Relaxed surfaces of Er2SiI2 (R-3m)

Miller indices refer to the conventional cell with roughly a = 4.2 Å, c = 34.1 Å. A slab's termination, or an adsorbate's site, needn't be the most stable one. Unless it was free, the lattice is the bulk crystal's, which may come from another functional.

A (0001) slab (4 Er, 4 I and 2 Si atoms), relaxed in r2SCAN+rVV10:
10
Lattice="4.1076 0 0 -2.0538 3.5572 0 0 0 32.4544" pbc="T T F"
I 0 0 7.422
Er 2.054 1.186 9.429
Si 0 2.372 10.964
Er 0 0 12.498
I 2.054 1.186 14.502
I 0 2.372 17.952
Er 0 0 19.957
Si 2.054 1.186 21.49
Er 0 2.372 23.025
I 0 0 25.032

A (0001) slab (6 Er, 6 I and 3 Si atoms), relaxed in r2SCAN+rVV10 with the first 5 atoms held:
15
Lattice="4.1076 0 0 -2.0538 3.5572 0 0 0 42.6633" pbc="T T F"
I 0 2.372 17.849
Er 0 0 19.818
Si 2.054 1.186 21.332
Er 0 2.372 22.846
I 0 0 24.814
I 0 0 7.269
Er 2.054 1.186 9.272
Si 0 2.372 10.812
Er 0 0 12.352
I 2.054 1.186 14.353
I 2.054 1.186 28.311
Er 0 2.372 30.311
Si 0 0 31.852
Er 2.054 1.186 33.392
I 0 2.372 35.395
